Relaxed point defects in MnPt3 (Pm-3m)

Each is one defect in a periodic cell, named by the atoms that it adds and removes. Nearby atoms may have rearranged, and its site needn't be the most stable one. Unless it was free, the lattice is the bulk crystal's, which may come from another functional.

One Mn vacancy (Mn11Pt36, net moment 50.6 μB), relaxed in r2SCAN:
47
Lattice="3.9089 7.8177 3.9089 3.9089 3.9089 -7.8177 -7.8177 3.9089 3.9089" pbc="T T T"
Pt 1.977 3.909 -5.886
Pt 3.91 5.84 -5.888
Pt 1.954 1.954 -3.909
Mn 0.001 3.909 -3.91
Pt -1.977 5.885 -3.909
Pt 1.96 5.858 -3.916
Mn -0.006 7.816 -3.911
Mn 3.923 7.818 -3.923
Pt 5.888 9.795 -3.91
Pt -1.954 3.909 -1.954
Pt -3.909 5.885 -1.977
Pt -0.004 5.867 -1.96
Pt 3.909 5.863 -1.954
Pt -1.977 7.816 -1.977
Pt 1.959 7.818 -1.959
Pt -0.004 9.766 -1.957
Pt 3.916 9.777 -1.96
Pt 0 1.933 -1.932
Pt 1.948 3.906 -1.949
Pt 1.949 11.73 -1.948
Pt -1.932 1.933 0
Mn -3.91 3.909 0.001
Mn 0 3.905 0
Pt -1.96 5.867 -0.004
Pt 1.957 5.87 0.004
Mn -3.911 7.816 -0.006
Mn 0 7.818 0
Mn 3.911 7.82 0.006
Pt -1.957 9.766 -0.004
Pt 1.96 9.768 0.004
Mn 0 11.731 0
Pt -1.949 3.906 1.948
Pt -1.948 11.73 1.949
Pt -3.909 1.954 1.954
Pt -5.886 3.909 1.977
Pt 1.954 3.909 1.954
Pt -3.916 5.858 1.96
Pt 0.004 5.87 1.957
Pt -1.959 7.818 1.959
Pt 1.977 7.82 1.977
Pt 0.004 9.768 1.96
Pt -5.888 5.84 3.91
Pt -1.954 5.863 3.909
Mn -3.923 7.818 3.923
Mn 0.006 7.82 3.911
Pt -1.96 9.777 3.916
Pt -3.91 9.795 5.888

One Pt vacancy (Mn12Pt35, net moment 54.2 μB), relaxed in r2SCAN:
47
Lattice="3.9089 7.8177 3.9089 3.9089 3.9089 -7.8177 -7.8177 3.9089 3.9089" pbc="T T T"
Mn 3.906 3.961 -7.763
Pt 1.962 3.942 -5.863
Pt 0.006 5.865 -5.863
Mn 3.912 7.766 -3.964
Pt 1.949 1.967 -3.917
Pt -1.952 5.877 -3.896
Pt 1.963 5.863 -3.943
Mn 0 7.818 -3.909
Pt 5.863 9.772 -3.909
Pt 1.954 3.909 -1.954
Pt -3.911 5.893 -1.955
Pt 3.905 5.862 -1.986
Pt 1.952 7.806 -1.967
Pt -1.964 7.851 -1.955
Pt -0.006 9.771 -1.955
Pt 3.9 9.754 -1.96
Pt -1.962 11.693 -1.954
Pt 1.954 11.727 -1.954
Pt 0.004 1.956 -1.923
Pt -1.952 3.908 -1.94
Pt 0.003 5.845 -1.928
Mn -3.911 7.873 -0.057
Pt -1.941 1.956 0.038
Pt -1.954 5.863 0
Pt 1.96 5.851 0.008
Mn 0.008 7.815 0.006
Mn 3.909 7.818 0
Pt -1.968 9.771 -0.038
Pt 1.955 9.772 0.006
Mn 0.004 11.732 0.006
Mn 3.903 11.723 0
Mn 0.002 3.853 0.057
Pt -3.912 5.882 1.928
Pt -1.957 7.819 1.94
Pt -1.957 11.725 1.94
Pt -5.86 3.921 1.967
Pt -1.945 3.875 1.955
Pt 0.002 5.834 1.955
Pt 1.957 7.82 1.969
Pt 0 9.772 1.954
Pt -1.957 5.85 3.896
Pt -5.871 5.864 3.943
Mn -3.903 7.822 3.909
Mn -0.004 7.812 3.903
Pt -1.955 9.773 3.902
Mn -0.008 11.729 3.903
Pt -3.9 9.791 5.869
